Relaxed structures: CdS/Cd0.1875Mg0.8125S on Cd0.5Mg0.5S(001)

Each layer is strained to the substrate's lattice, and an alloy is one quasirandom cell.

Bulk CdS, strained in its (001) plane (CdS), relaxed in r2SCAN+rVV10:
{"group": "I-4m2", "cell": {"a": 4.069, "c": 6.025}, "sites": [["Cd", "2a", 0, 0, 0], ["S", "2d", 0, 0.5, 0.75]]}

Bulk Cd0.1875Mg0.8125S, strained in its (001) plane (Cd0.1875Mg0.8125S), relaxed in r2SCAN+rVV10:
{"group": "Pmm2", "cell": {"a": 8.139, "b": 8.139, "c": 11.172}, "sites": [["Cd", "1a", 0, 0, 0.5642], ["Cd", "1b", 0, 0.5, 0.0632], ["Cd", "1b", 0, 0.5, 0.563], ["Mg", "1a", 0, 0, 0.0627], ["Mg", "1c", 0.5, 0, 0.0618], ["Mg", "1c", 0.5, 0, 0.5621], ["Mg", "1d", 0.5, 0.5, 0.0621], ["Mg", "1d", 0.5, 0.5, 0.5617], ["Mg", "4i", 0.2526, 0.2497, 0.8136], ["Mg", "4i", 0.2535, 0.2473, 0.3114], ["S", "2e", 0.2509, 0, 0.1857], ["S", "2e", 0.2582, 0, 0.6915], ["S", "2f", 0.2575, 0.5, 0.6917], ["S", "2f", 0.2581, 0.5, 0.1917], ["S", "2g", 0, 0.243, 0.9329], ["S", "2g", 0, 0.2494, 0.4281], ["S", "2h", 0.5, 0.249, 0.4385], ["S", "2h", 0.5, 0.2502, 0.9394]]}

A superlattice of the two layers (28 Cd, 20 Mg and 48 S atoms), relaxed in r2SCAN:
96
Lattice="8.1388 0 0 0 8.1388 0 0 0 34.8328" pbc="T T T"
Cd 0 0 0.721
Cd 4.069 0 0.721
Cd 0 4.07 0.729
Cd 4.069 4.069 0.747
S 2.034 0 2.237
S 6.105 0 2.237
S 2.029 4.069 2.249
S 6.109 4.069 2.249
Cd 2.033 2.031 3.757
Cd 6.105 2.031 3.757
Cd 2.033 6.108 3.757
Cd 6.105 6.108 3.757
S 0 2.034 5.272
S 4.069 2.034 5.269
S 0 6.105 5.272
S 4.069 6.105 5.269
Cd 0 0 6.786
Cd 4.069 0 6.784
Cd 0 4.069 6.786
Cd 4.069 4.069 6.784
S 2.035 0 8.297
S 6.104 0 8.297
S 2.035 4.069 8.299
S 6.104 4.069 8.299
Cd 2.033 2.033 9.812
Cd 6.105 2.033 9.812
Cd 2.033 6.105 9.812
Cd 6.105 6.105 9.812
S 0 2.032 11.327
S 4.069 2.028 11.323
S 0 6.107 11.328
S 4.069 6.111 11.323
Cd 0 0 12.847
Cd 4.069 0 12.846
Cd 0 4.069 12.838
Cd 4.069 4.069 12.824
S 2.041 4.069 14.341
S 6.097 4.069 14.341
S 2.035 0 14.362
S 6.104 0 14.362
Cd 2.044 2.043 15.865
Cd 6.095 2.043 15.865
Cd 2.044 6.096 15.865
Cd 6.095 6.096 15.865
S 4.069 2.036 17.398
S 0 2.097 17.366
S 0 6.041 17.366
S 4.069 6.102 17.398
Mg 4.069 0 18.748
Cd 0 0 18.8
Mg 0 4.069 18.801
Mg 4.069 4.069 18.758
S 2.116 0 20.209
S 6.023 0 20.209
S 2.052 4.069 20.154
S 6.087 4.069 20.154
Mg 2.07 2.048 21.545
Mg 6.069 2.048 21.545
Mg 2.07 6.091 21.545
Mg 6.069 6.091 21.545
S 0 2.036 22.841
S 0 6.103 22.841
S 4.069 2.041 22.967
S 4.069 6.098 22.967
Mg 4.069 0 24.337
Mg 4.069 4.069 24.339
Cd 0 0 24.36
Cd 0 4.069 24.363
S 2.101 0 25.795
S 6.038 0 25.795
S 2.106 4.069 25.786
S 6.033 4.069 25.786
Mg 2.062 2.039 27.151
Mg 6.077 2.039 27.151
Mg 2.062 6.099 27.151
Mg 6.076 6.099 27.151
S 0 2.097 28.465
S 0 6.041 28.465
S 4.069 2.035 28.559
S 4.069 6.104 28.559
Cd 0 0 29.907
Mg 4.069 0 29.922
Mg 0 4.069 29.914
Mg 4.069 4.069 29.929
S 2.029 4.069 31.295
S 6.11 4.069 31.295
S 2.091 0 31.353
S 6.048 0 31.353
Mg 2.038 2.049 32.688
Mg 6.1 2.049 32.688
Mg 2.039 6.09 32.688
Mg 6.1 6.09 32.688
S 0 2.038 34.036
S 4.069 2.046 34.048
S 0 6.101 34.036
S 4.069 6.092 34.048
